Relaxed structures from a DFT study of P on Si's site at the intrinsic stacking fault on (111) in SiC (F-43m)

They can include metastable forms, forms that only their symmetry keeps from distorting, and reference structures, such as a clean host or a free molecule. Many lattices were held, and may come from another functional. Learned potentials proposed many of the starting structures, and made any amorphous part.

A periodic cell with the fault and a point defect at one site (132 C, 1 P and 131 Si atoms, charge +1), relaxed in r2SCAN:
264
Lattice="9.2362 -5.3325 0 0 10.6651 0 0 0 27.6685" pbc="T T T"
C 4.619 -2.667 1.878
C 7.698 -2.666 1.878
C 0.001 0 1.878
C 3.08 0 1.878
C 6.159 0 1.878
C 1.54 2.666 1.878
C 4.619 2.666 1.878
C 7.698 2.666 1.878
C 0.001 5.332 1.878
C 3.08 5.332 1.878
C 6.159 5.332 1.878
C 1.54 7.998 1.878
Si 6.159 -3.555 2.504
Si 1.54 -0.889 2.504
Si 4.619 -0.889 2.504
Si 7.698 -0.889 2.504
Si 0.001 1.777 2.504
Si 3.08 1.777 2.503
Si 6.159 1.777 2.503
Si 1.541 4.444 2.504
Si 4.619 4.444 2.504
Si 7.698 4.444 2.504
Si 0.001 7.11 2.504
Si 3.08 7.11 2.504
C 6.158 -3.555 4.393
C 1.54 -0.889 4.393
C 4.619 -0.889 4.393
C 7.698 -0.889 4.393
C 0.001 1.778 4.393
C 3.079 1.777 4.392
C 6.159 1.777 4.393
C 1.54 4.444 4.393
C 4.619 4.444 4.393
C 7.698 4.444 4.393
C 0.001 7.11 4.393
C 3.08 7.11 4.393
Si 7.698 -4.444 5.017
Si 3.08 -1.778 5.016
Si 6.158 -1.777 5.017
Si 1.54 0.889 5.016
Si 4.619 0.889 5.016
Si 7.698 0.889 5.017
Si 0.001 3.555 5.016
Si 3.08 3.555 5.016
Si 6.159 3.555 5.016
Si 1.54 6.221 5.017
Si 4.619 6.222 5.017
Si 0.001 8.887 5.017
C 7.697 -4.444 6.908
C 3.079 -1.778 6.908
C 6.158 -1.778 6.909
C 1.54 0.889 6.907
C 4.619 0.889 6.907
C 7.697 0.889 6.909
C 0 3.555 6.907
C 3.079 3.555 6.907
C 6.158 3.555 6.908
C 1.54 6.221 6.908
C 4.619 6.222 6.908
C 0 8.887 6.909
Si 4.619 -2.666 7.53
Si 7.698 -2.667 7.53
Si 0 0 7.529
Si 3.079 -0.001 7.527
Si 6.158 0 7.529
Si 1.539 2.667 7.527
Si 4.619 2.667 7.527
Si 7.697 2.666 7.53
Si 0.001 5.332 7.53
Si 3.079 5.333 7.529
Si 6.158 5.332 7.53
Si 1.54 7.999 7.53
C 4.618 -2.666 9.424
C 7.698 -2.667 9.424
C 0 0 9.423
C 3.079 -0.001 9.42
C 6.157 0 9.423
C 1.539 2.666 9.42
C 4.618 2.666 9.42
C 7.696 2.665 9.424
C 0.001 5.332 9.424
C 3.079 5.332 9.423
C 6.157 5.332 9.424
C 1.539 7.999 9.424
Si 6.158 -3.555 10.043
Si 1.539 -0.888 10.041
Si 4.618 -0.888 10.041
Si 7.697 -0.889 10.042
Si 0.001 1.777 10.041
Si 3.079 1.777 10.029
Si 6.156 1.777 10.041
Si 1.54 4.443 10.041
Si 4.617 4.443 10.041
Si 7.697 4.443 10.042
Si 0 7.11 10.043
Si 3.079 7.11 10.042
C 6.158 -3.556 11.937
C 1.54 -0.886 11.94
C 4.617 -0.886 11.94
C 7.697 -0.889 11.935
C 0.004 1.776 11.94
C 3.079 1.777 11.924
C 6.153 1.776 11.94
C 1.542 4.441 11.94
C 4.616 4.441 11.94
C 7.697 4.443 11.935
C 0 7.11 11.937
C 3.079 7.11 11.935
Si 1.548 0.893 12.547
Si 4.61 0.893 12.547
Si 3.079 3.545 12.546
Si 7.698 -4.445 12.561
Si 6.157 -1.777 12.56
Si 9.234 -1.776 12.561
Si 7.695 0.888 12.56
Si 6.159 3.556 12.561
Si 1.54 6.22 12.56
Si 4.617 6.22 12.56
Si 0 8.888 12.56
Si 3.079 8.885 12.561
C 7.71 -4.442 14.455
C 6.149 -1.768 14.455
C 9.232 -1.775 14.456
C 1.595 0.92 14.475
C 4.563 0.92 14.475
C 7.684 0.891 14.455
C 3.079 3.491 14.475
C 6.163 3.557 14.456
C 1.544 6.208 14.455
C 4.614 6.208 14.455
C 0.009 8.897 14.455
C 3.079 8.881 14.456
Si 6.158 -3.556 15.089
Si 9.232 -3.539 15.098
Si 4.606 -0.902 15.097
Si 7.691 -0.886 15.092
P 3.079 1.777 15.086
Si 6.162 1.794 15.097
Si 1.523 4.439 15.098
Si 4.636 4.439 15.098
Si 7.703 4.447 15.091
Si 0 7.109 15.089
Si 3.079 7.102 15.091
Si 1.552 9.763 15.098
C 3.08 1.777 16.912
C 6.158 -3.556 16.975
C 4.617 -0.892 16.977
C 7.697 -0.889 16.978
C 0 1.779 16.978
C 6.16 1.779 16.977
C 1.537 4.443 16.978
C 4.622 4.443 16.978
C 7.699 4.444 16.977
C 0.001 7.109 16.975
C 3.08 7.108 16.978
C 1.542 9.773 16.978
Si 6.161 -1.781 17.61
Si 9.233 -1.776 17.614
Si 1.525 0.879 17.6
Si 4.634 0.879 17.6
Si 7.701 0.887 17.61
Si 3.08 3.571 17.6
Si 6.162 3.556 17.614
Si 9.235 3.552 17.61
Si 1.539 6.224 17.61
Si 4.62 6.224 17.61
Si 7.695 6.22 17.61
Si 3.08 8.882 17.614
C 7.699 -4.443 19.488
C 6.157 -1.779 19.488
C 1.547 0.892 19.475
C 4.612 0.892 19.475
C 7.698 0.889 19.488
C 3.08 3.546 19.475
C 0 3.555 19.49
C 6.16 3.555 19.49
C 1.54 6.219 19.488
C 4.62 6.219 19.488
C 0.002 8.887 19.488
C 3.08 8.885 19.49
Si 7.697 -2.667 20.124
Si 0.002 0 20.117
Si 3.08 -0.003 20.119
Si 6.158 -0.001 20.117
Si 1.539 2.666 20.119
Si 4.621 2.666 20.119
Si 7.699 2.666 20.124
Si 0 5.333 20.124
Si 3.08 5.331 20.117
Si 6.16 5.333 20.124
Si 1.54 7.997 20.123
Si 4.62 7.997 20.124
C 4.619 -2.668 22.003
C 7.697 -2.667 22.003
C 0.004 0.001 21.998
C 3.08 0 21.999
C 6.156 0.001 21.998
C 1.541 2.665 21.999
C 4.619 2.665 21.999
C 7.699 2.666 22.003
C 0 5.332 22.003
C 3.08 5.328 21.998
C 6.159 5.332 22.003
C 1.541 7.997 22.003
Si 6.158 -3.556 22.635
Si 1.541 -0.89 22.633
Si 4.619 -0.89 22.633
Si 7.697 -0.889 22.633
Si 0.001 1.777 22.633
Si 3.08 1.777 22.633
Si 6.159 1.777 22.633
Si 1.54 4.443 22.633
Si 4.62 4.443 22.633
Si 7.699 4.444 22.633
Si 0.001 7.109 22.635
Si 3.08 7.108 22.633
C 6.158 -3.556 24.517
C 1.541 -0.889 24.515
C 4.619 -0.889 24.515
C 7.697 -0.889 24.515
C 0.001 1.777 24.515
C 3.08 1.777 24.515
C 6.158 1.777 24.515
C 1.54 4.443 24.515
C 4.619 4.443 24.515
C 7.699 4.444 24.515
C 0.001 7.11 24.517
C 3.08 7.108 24.515
Si 7.698 -4.444 25.147
Si 3.08 -1.779 25.146
Si 6.158 -1.778 25.147
Si 1.54 0.888 25.146
Si 4.619 0.888 25.146
Si 7.698 0.889 25.147
Si 0.001 3.555 25.146
Si 3.08 3.554 25.146
Si 6.159 3.555 25.146
Si 1.54 6.22 25.147
Si 4.619 6.22 25.146
Si 0.001 8.887 25.146
C 7.698 -4.444 27.032
C 3.08 -1.778 27.031
C 6.159 -1.778 27.031
C 1.541 0.888 27.031
C 4.619 0.888 27.031
C 7.698 0.888 27.031
C 0.001 3.555 27.031
C 3.08 3.554 27.031
C 6.159 3.555 27.031
C 1.541 6.22 27.031
C 4.619 6.22 27.031
C 0.002 8.887 27.031
Si 4.619 -2.667 27.659
Si 7.698 -2.667 27.659
Si 0.001 0 27.659
Si 3.08 -0.001 27.659
Si 6.159 0 27.659
Si 1.54 2.666 27.659
Si 4.619 2.666 27.659
Si 7.698 2.666 27.659
Si 0.001 5.332 27.659
Si 3.08 5.332 27.659
Si 6.159 5.332 27.659
Si 1.541 7.998 27.659

A periodic cell with the fault and a point defect at one site (132 C, 1 P and 131 Si atoms, charge +1), relaxed in r2SCAN:
264
Lattice="9.2362 -5.3325 0 0 10.6651 0 0 0 27.6685" pbc="T T T"
C 4.619 -2.666 1.879
C 7.698 -2.666 1.878
C 0.001 0 1.879
C 3.08 0 1.879
C 6.158 0 1.879
C 1.54 2.666 1.879
C 4.619 2.666 1.878
C 7.698 2.666 1.879
C 0.001 5.332 1.879
C 3.08 5.332 1.879
C 6.158 5.332 1.879
C 1.54 7.999 1.878
Si 6.158 -3.555 2.502
Si 1.54 -0.889 2.502
Si 4.619 -0.889 2.503
Si 7.698 -0.889 2.502
Si 0.001 1.777 2.502
Si 3.08 1.777 2.502
Si 6.158 1.777 2.502
Si 1.54 4.444 2.503
Si 4.619 4.444 2.502
Si 7.697 4.443 2.503
Si 0.001 7.11 2.502
Si 3.08 7.11 2.502
C 6.159 -3.555 4.393
C 1.54 -0.889 4.393
C 4.62 -0.889 4.395
C 7.698 -0.889 4.393
C 0.001 1.777 4.393
C 3.08 1.777 4.393
C 6.159 1.777 4.393
C 1.54 4.444 4.395
C 4.619 4.444 4.393
C 7.697 4.443 4.395
C 0.001 7.11 4.393
C 3.08 7.11 4.393
Si 7.697 -4.444 5.014
Si 3.08 -1.778 5.014
Si 6.16 -1.778 5.016
Si 1.54 0.888 5.013
Si 4.62 0.889 5.014
Si 7.698 0.888 5.015
Si 0.001 3.555 5.015
Si 3.08 3.555 5.014
Si 6.157 3.554 5.016
Si 1.54 6.222 5.016
Si 4.619 6.221 5.015
Si 0.001 8.887 5.014
C 7.697 -4.444 6.908
C 3.08 -1.778 6.908
C 6.161 -1.779 6.911
C 1.54 0.888 6.907
C 4.62 0.888 6.908
C 7.698 0.889 6.907
C 0.001 3.556 6.908
C 3.08 3.556 6.908
C 6.156 3.553 6.911
C 1.54 6.224 6.911
C 4.619 6.221 6.907
C 0 8.887 6.908
Si 4.621 -2.668 7.528
Si 7.701 -2.668 7.531
Si 3.081 -0.001 7.522
Si 6.16 -0.001 7.528
Si 1.54 2.667 7.522
Si 4.616 2.664 7.53
Si 7.696 2.665 7.529
Si 0.001 5.334 7.529
Si 3.08 5.334 7.528
Si 6.157 5.331 7.529
Si 1.54 8.002 7.53
Si 0 10.664 7.522
C 4.622 -2.667 9.422
C 7.705 -2.671 9.433
C 3.081 -0.001 9.419
C 6.16 -0.002 9.422
C 1.54 2.668 9.419
C 4.612 2.662 9.432
C 7.695 2.665 9.422
C 0.001 5.335 9.422
C 3.079 5.335 9.422
C 6.156 5.33 9.422
C 9.235 5.331 9.419
C 1.54 8.007 9.432
Si 1.54 -0.877 10.028
Si 4.624 -0.892 10.04
Si 7.701 -0.889 10.043
Si 0.011 1.772 10.029
Si 3.069 1.771 10.029
Si 6.156 1.774 10.043
Si 9.235 1.781 10.043
Si 1.54 4.45 10.04
Si 4.615 4.444 10.043
Si 7.692 4.441 10.04
Si 3.082 7.113 10.043
Si 6.16 7.106 10.043
C 6.17 -3.558 11.932
C 4.623 -0.892 11.931
C 7.706 -0.898 11.932
C 6.145 1.774 11.932
C 1.54 4.449 11.931
C 4.609 4.435 11.932
C 7.692 4.441 11.931
C 0.004 7.123 11.932
C 3.076 7.122 11.932
C 1.54 -0.827 11.952
C 0.054 1.747 11.952
C 3.026 1.747 11.952
Si 3.096 -1.773 12.576
Si 6.164 -1.781 12.569
P 1.54 0.889 12.563
Si 4.623 0.872 12.576
Si 7.697 0.889 12.569
Si 0.013 3.567 12.576
Si 3.067 3.568 12.576
Si 6.151 3.551 12.569
Si 9.22 3.559 12.576
Si 1.54 6.229 12.569
Si 4.619 6.221 12.569
Si 7.693 6.205 12.576
C 1.54 0.889 14.39
C 3.081 -1.778 14.455
C 6.158 -1.778 14.455
C 4.62 0.887 14.455
C 7.697 0.889 14.455
C 0.001 3.557 14.455
C 3.078 3.557 14.456
C 6.157 3.555 14.455
C 9.234 3.555 14.456
C 1.54 6.222 14.455
C 4.618 6.221 14.455
C 7.696 6.219 14.455
Si 6.155 -3.554 15.093
Si 9.222 -3.547 15.083
Si 4.622 -0.891 15.096
Si 7.694 -0.887 15.093
Si 3.093 1.786 15.083
Si 6.161 1.779 15.093
Si 1.539 4.448 15.096
Si 4.621 4.446 15.093
Si 7.694 4.442 15.096
Si 0 7.107 15.093
Si 3.079 7.106 15.093
Si 1.54 9.76 15.083
C 6.159 -3.555 16.977
C 1.54 -0.882 16.964
C 4.62 -0.889 16.977
C 7.698 -0.889 16.977
C 0.006 1.774 16.964
C 3.073 1.774 16.964
C 6.157 1.777 16.977
C 1.54 4.445 16.977
C 4.618 4.443 16.977
C 7.696 4.443 16.977
C 0 7.111 16.977
C 3.079 7.111 16.977
Si 3.08 -1.777 17.607
Si 6.159 -1.778 17.611
Si 1.54 0.889 17.608
Si 4.618 0.887 17.607
Si 7.697 0.889 17.61
Si 0.002 3.556 17.607
Si 3.078 3.556 17.607
Si 6.156 3.554 17.611
Si 9.235 3.556 17.607
Si 1.54 6.223 17.611
Si 4.618 6.221 17.61
Si 7.697 6.22 17.607
C 7.699 -4.443 19.486
C 3.077 -1.776 19.486
C 6.158 -1.777 19.489
C 1.54 0.889 19.485
C 4.617 0.89 19.486
C 7.697 0.889 19.489
C 0 3.553 19.486
C 3.079 3.553 19.486
C 6.158 3.555 19.489
C 1.54 6.221 19.489
C 4.619 6.221 19.489
C 0.002 8.889 19.486
Si 4.618 -2.666 20.12
Si 7.697 -2.666 20.121
Si 0.001 0 20.12
Si 3.079 0 20.12
Si 6.157 0.001 20.12
Si 1.54 2.666 20.12
Si 4.619 2.666 20.121
Si 7.698 2.667 20.12
Si 0 5.332 20.12
Si 3.079 5.332 20.12
Si 6.158 5.333 20.121
Si 1.54 7.999 20.121
C 4.618 -2.666 22.003
C 7.697 -2.666 22.003
C 0.001 0 22.002
C 3.079 0 22.002
C 6.157 0.001 22.002
C 1.54 2.666 22.002
C 4.618 2.666 22.003
C 7.698 2.667 22.003
C 0 5.332 22.003
C 3.079 5.332 22.003
C 6.158 5.333 22.003
C 1.54 7.999 22.003
Si 6.158 -3.555 22.633
Si 1.54 -0.889 22.633
Si 4.618 -0.888 22.633
Si 7.697 -0.889 22.633
Si 0 1.778 22.633
Si 3.079 1.778 22.633
Si 6.158 1.778 22.633
Si 1.54 4.444 22.633
Si 4.619 4.444 22.633
Si 7.697 4.444 22.633
Si 0 7.11 22.633
Si 3.079 7.11 22.633
C 6.158 -3.555 24.517
C 1.54 -0.889 24.517
C 4.618 -0.889 24.517
C 7.697 -0.889 24.517
C 0 1.778 24.517
C 3.079 1.778 24.517
C 6.158 1.778 24.517
C 1.54 4.444 24.517
C 4.619 4.444 24.517
C 7.697 4.444 24.517
C 0 7.11 24.517
C 3.079 7.11 24.517
Si 7.697 -4.444 25.145
Si 3.079 -1.777 25.145
Si 6.158 -1.777 25.145
Si 1.54 0.889 25.145
Si 4.619 0.889 25.145
Si 7.697 0.889 25.145
Si 0 3.555 25.145
Si 3.079 3.555 25.145
Si 6.158 3.555 25.145
Si 1.54 6.221 25.145
Si 4.619 6.221 25.145
Si 0 8.888 25.145
C 7.697 -4.444 27.032
C 3.079 -1.778 27.032
C 6.158 -1.778 27.032
C 1.54 0.889 27.033
C 4.619 0.889 27.032
C 7.697 0.889 27.032
C 0 3.555 27.032
C 3.079 3.555 27.032
C 6.158 3.555 27.032
C 1.54 6.221 27.032
C 4.619 6.221 27.032
C 0 8.887 27.032
Si 4.619 -2.666 27.658
Si 7.697 -2.666 27.658
Si 0 0 27.658
Si 3.079 0 27.658
Si 6.158 0 27.658
Si 1.54 2.666 27.658
Si 4.619 2.666 27.658
Si 7.697 2.666 27.658
Si 0.001 5.332 27.658
Si 3.079 5.332 27.658
Si 6.158 5.332 27.658
Si 1.54 7.999 27.658

A periodic cell with the fault and a point defect at one site (132 C, 1 P and 131 Si atoms, charge +1), relaxed in r2SCAN:
264
Lattice="9.2362 -5.3325 0 0 10.6651 0 0 0 27.6685" pbc="T T T"
C 4.619 -2.667 1.877
C 7.697 -2.667 1.876
C 0.001 -0.001 1.877
C 3.079 -0.001 1.877
C 6.158 -0.001 1.877
C 1.54 2.665 1.877
C 4.619 2.666 1.877
C 7.698 2.666 1.877
C 0.001 5.332 1.877
C 3.079 5.332 1.877
C 6.158 5.332 1.877
C 1.54 7.998 1.876
Si 6.158 -3.556 2.505
Si 1.54 -0.89 2.505
Si 4.619 -0.889 2.505
Si 7.697 -0.889 2.505
Si 0.001 1.777 2.505
Si 3.079 1.777 2.505
Si 6.158 1.777 2.505
Si 1.54 4.443 2.505
Si 4.619 4.443 2.505
Si 7.698 4.443 2.505
Si 0.001 7.109 2.505
Si 3.079 7.109 2.505
C 6.158 -3.556 4.392
C 1.54 -0.889 4.392
C 4.619 -0.889 4.392
C 7.697 -0.889 4.392
C 0 1.777 4.392
C 3.079 1.777 4.392
C 6.158 1.777 4.392
C 1.54 4.443 4.392
C 4.619 4.443 4.392
C 7.697 4.443 4.392
C 0.001 7.109 4.392
C 3.079 7.109 4.392
Si 7.697 -4.444 5.018
Si 3.079 -1.778 5.018
Si 6.158 -1.778 5.018
Si 1.54 0.888 5.017
Si 4.619 0.888 5.018
Si 7.697 0.888 5.018
Si 0.001 3.554 5.018
Si 3.079 3.554 5.018
Si 6.158 3.554 5.018
Si 1.54 6.221 5.018
Si 4.619 6.221 5.018
Si 0.001 8.887 5.018
C 7.697 -4.444 6.907
C 3.079 -1.778 6.907
C 6.158 -1.778 6.907
C 1.54 0.888 6.907
C 4.619 0.888 6.907
C 7.697 0.888 6.908
C 0 3.555 6.907
C 3.079 3.554 6.907
C 6.158 3.555 6.907
C 1.54 6.22 6.907
C 4.619 6.221 6.908
C 0 8.887 6.907
Si 4.619 -2.667 7.531
Si 7.697 -2.667 7.53
Si 0 -0.001 7.53
Si 3.079 -0.001 7.53
Si 6.158 -0.001 7.531
Si 1.54 2.666 7.53
Si 4.619 2.666 7.53
Si 7.697 2.666 7.531
Si 0.001 5.332 7.531
Si 3.079 5.332 7.531
Si 6.158 5.332 7.531
Si 1.54 7.998 7.53
C 4.619 -2.667 9.423
C 7.697 -2.667 9.422
C 0 -0.001 9.421
C 3.079 -0.001 9.421
C 6.158 -0.001 9.423
C 1.54 2.666 9.421
C 4.619 2.666 9.422
C 7.697 2.666 9.422
C 0.001 5.332 9.423
C 3.079 5.332 9.423
C 6.158 5.332 9.423
C 1.54 7.998 9.421
Si 6.158 -3.556 10.043
Si 4.619 -0.889 10.043
Si 7.698 -0.889 10.043
Si 0 1.777 10.041
Si 3.08 1.777 10.041
Si 6.158 1.777 10.043
Si 1.54 4.443 10.043
Si 4.618 4.443 10.043
Si 7.697 4.443 10.043
Si 0 7.11 10.043
Si 3.079 7.11 10.043
Si 1.54 9.775 10.041
C 6.159 -3.556 11.937
C 4.618 -0.889 11.937
C 7.698 -0.89 11.937
C 0 1.777 11.934
C 3.079 1.777 11.934
C 6.157 1.776 11.937
C 1.54 4.443 11.937
C 4.618 4.443 11.937
C 7.698 4.443 11.937
C 0 7.11 11.937
C 3.079 7.11 11.937
C 1.54 9.775 11.934
Si 1.54 0.888 12.548
Si 7.698 -4.444 12.56
Si 3.079 -1.778 12.56
Si 6.158 -1.778 12.561
Si 4.618 0.888 12.56
Si 7.697 0.888 12.561
Si 0.001 3.553 12.56
Si 3.079 3.553 12.56
Si 6.158 3.554 12.56
Si 1.54 6.221 12.56
Si 4.619 6.22 12.561
Si 0.001 8.887 12.56
C 1.54 0.888 14.447
C 7.701 -4.444 14.463
C 3.076 -1.775 14.463
C 6.158 -1.778 14.457
C 4.614 0.889 14.463
C 7.697 0.888 14.459
C 0.002 3.55 14.463
C 3.078 3.551 14.463
C 6.158 3.554 14.457
C 1.54 6.221 14.457
C 4.618 6.221 14.459
C 0.003 8.89 14.463
Si 6.159 -3.555 15.082
Si 1.54 -0.88 15.068
Si 4.621 -0.891 15.083
Si 7.697 -0.891 15.082
Si 0.009 1.772 15.068
Si 3.07 1.772 15.068
Si 6.157 1.777 15.082
Si 1.54 4.446 15.083
Si 4.618 4.442 15.082
Si 7.695 4.442 15.083
Si 0.001 7.11 15.081
Si 3.078 7.11 15.081
C 6.171 -3.558 16.976
C 4.623 -0.892 16.978
C 7.706 -0.9 16.976
C 1.54 -0.826 16.997
C 0.055 1.745 16.998
C 3.024 1.745 16.998
C 6.145 1.775 16.976
C 1.54 4.448 16.978
C 4.61 4.433 16.976
C 7.693 4.44 16.978
C 0.005 7.121 16.976
C 3.074 7.121 16.976
Si 3.095 -1.775 17.614
Si 6.164 -1.782 17.608
P 1.54 0.888 17.605
Si 4.623 0.872 17.614
Si 7.697 0.888 17.606
Si 0.012 3.567 17.615
Si 3.068 3.566 17.614
Si 6.152 3.551 17.608
Si 9.22 3.557 17.614
Si 1.54 6.228 17.608
Si 4.618 6.221 17.606
Si 7.692 6.205 17.614
C 1.54 0.888 19.422
C 7.696 -4.444 19.489
C 6.159 -1.779 19.489
C 4.62 0.888 19.489
C 7.697 0.888 19.487
C 0 3.555 19.489
C 3.08 3.555 19.489
C 6.157 3.553 19.489
C 1.54 6.221 19.489
C 4.619 6.22 19.487
C 0 8.885 19.489
C 3.079 8.885 19.489
Si 7.695 -2.666 20.125
Si 3.094 -0.01 20.113
Si 6.162 -0.003 20.123
Si 1.54 2.683 20.114
Si 4.621 2.667 20.124
Si 7.694 2.663 20.123
Si 0 5.336 20.124
Si 3.08 5.336 20.123
Si 6.154 5.33 20.124
Si 9.222 5.323 20.114
Si 1.54 7.995 20.124
Si 4.622 7.995 20.123
C 7.697 -2.667 22.003
C 0.008 0.003 21.989
C 3.072 0.003 21.989
C 6.157 0 22.002
C 1.54 2.657 21.989
C 4.619 2.666 22.002
C 7.698 2.665 22.002
C 0 5.331 22.002
C 3.08 5.331 22.002
C 6.158 5.333 22.002
C 1.54 7.998 22.003
C 4.618 7.998 22.002
Si 6.157 -3.555 22.636
Si 9.235 -3.555 22.632
Si 4.618 -0.889 22.631
Si 7.696 -0.889 22.636
Si 3.081 1.777 22.632
Si 6.158 1.777 22.636
Si 1.54 4.442 22.631
Si 4.619 4.443 22.636
Si 7.698 4.443 22.631
Si 0 7.108 22.636
Si 3.079 7.109 22.636
Si 1.54 9.774 22.632
C 6.157 -3.555 24.516
C 1.54 -0.889 24.512
C 4.616 -0.888 24.511
C 7.696 -0.889 24.516
C 0.001 1.776 24.512
C 3.078 1.776 24.512
C 6.158 1.777 24.515
C 1.54 4.44 24.512
C 4.619 4.443 24.515
C 7.7 4.445 24.511
C 0 7.109 24.516
C 3.079 7.109 24.516
Si 7.697 -4.444 25.147
Si 6.156 -1.778 25.146
Si 1.54 0.888 25.146
Si 4.618 0.889 25.147
Si 7.697 0.888 25.148
Si 0 3.554 25.146
Si 3.079 3.554 25.147
Si 6.159 3.555 25.146
Si 1.54 6.219 25.146
Si 4.618 6.22 25.148
Si 0.001 8.887 25.147
Si 3.078 8.887 25.146
C 7.698 -4.445 27.029
C 3.079 -1.778 27.029
C 6.157 -1.778 27.029
C 1.54 0.888 27.029
C 4.618 0.888 27.03
C 7.697 0.888 27.031
C 0.001 3.554 27.029
C 3.079 3.554 27.029
C 6.159 3.555 27.029
C 1.54 6.219 27.029
C 4.619 6.22 27.031
C 0.001 8.887 27.029
Si 4.618 -2.667 27.66
Si 7.697 -2.667 27.66
Si 0.001 -0.001 27.66
Si 3.079 -0.001 27.66
Si 6.158 -0.001 27.661
Si 1.54 2.665 27.66
Si 4.619 2.665 27.66
Si 7.698 2.665 27.66
Si 0.001 5.331 27.66
Si 3.079 5.331 27.66
Si 6.158 5.332 27.66
Si 1.54 7.997 27.66
